Relaxed point defects in TeHg2S4Cd3 (I-4m2)

Each is one defect in a periodic cell, named by the atoms that it adds and removes. Nearby atoms may have rearranged, and its site needn't be the most stable one. Unless it was free, the lattice is the bulk crystal's, which may come from another functional.

One Cd vacancy (Cd26Hg18S36Te9, net moment 0.4 μB), relaxed in r2SCAN+rVV10:
89
Lattice="12.7852 0 0 0 12.7852 0 -19.1778 -19.1778 14.8178" pbc="T T T"
Te 0 8.523 0.014
Hg 0 -2.112 1.823
Hg 4.269 -2.126 1.811
Hg 8.516 -2.126 1.811
Hg 0 2.131 1.752
Hg 4.272 2.131 1.783
Hg 8.513 2.131 1.783
Hg 0 6.373 1.823
Hg 4.269 6.388 1.811
Hg 8.516 6.388 1.811
S -2.133 -2.131 3.24
S 2.133 -2.131 3.24
S 6.393 -2.124 3.239
S -2.127 2.131 3.215
S 2.127 2.131 3.215
S 6.393 2.131 3.225
S -2.133 6.393 3.24
S 2.133 6.393 3.24
S 6.393 6.385 3.239
Cd -2.15 -4.262 4.672
Cd 2.15 -4.262 4.672
Cd 6.393 -4.262 4.675
Cd -2.146 0.009 4.652
Cd 2.146 0.009 4.652
Cd 6.393 0.008 4.674
Cd -2.146 4.253 4.652
Cd 2.146 4.253 4.652
Cd 6.393 4.254 4.674
S -4.266 -4.262 6.043
S 0 -4.262 6.018
S 4.266 -4.262 6.043
S -4.262 -0.019 6.045
S 0 0.005 6.014
S 4.262 -0.019 6.045
S -4.262 4.281 6.045
S 0 4.257 6.014
S 4.262 4.281 6.045
Cd 0 -6.395 7.428
Cd 0 -2.128 7.428
Cd -8.513 2.131 7.419
Cd -4.272 2.131 7.419
Cd 0 2.131 7.426
Cd -8.404 -6.372 7.521
Cd -4.381 -6.372 7.521
Cd -8.404 -2.151 7.521
Cd -4.381 -2.151 7.521
S -10.653 -10.654 8.819
S -6.393 -10.654 8.824
S -2.132 -10.654 8.819
S -10.647 -6.389 8.796
S -2.139 -6.389 8.796
S -10.647 -2.134 8.796
S -2.139 -2.134 8.796
S -6.393 -6.26 8.968
S -6.393 -2.263 8.968
Cd -6.393 -12.855 10.101
Cd -6.393 -8.454 10.101
Cd -10.639 -12.804 10.189
Cd -2.146 -12.804 10.189
Cd -10.639 -8.505 10.189
Cd -2.146 -8.505 10.189
Cd -10.622 -4.262 10.216
Cd -2.163 -4.262 10.216
S -8.386 -4.262 11.39
S -4.399 -4.262 11.39
S -12.785 -12.803 11.598
S -8.511 -12.789 11.6
S -4.274 -12.789 11.6
S -12.785 -8.506 11.598
S -8.511 -8.52 11.6
S -4.274 -8.52 11.6
S -12.785 -4.262 11.603
Hg -8.491 -15.062 12.845
Hg -4.294 -15.062 12.845
Hg -8.491 -6.247 12.845
Hg -4.294 -6.247 12.845
Hg -12.785 -10.654 12.981
Hg -8.509 -10.654 12.976
Hg -4.276 -10.654 12.976
Hg -12.785 -14.934 13.064
Hg -12.785 -6.374 13.064
Te -14.99 -14.908 14.789
Te -10.58 -14.908 14.789
Te -6.393 -14.895 14.773
Te -14.92 -10.654 14.815
Te -10.651 -10.654 14.815
Te -14.99 -6.401 14.789
Te -10.58 -6.401 14.789
Te -6.393 -6.413 14.773
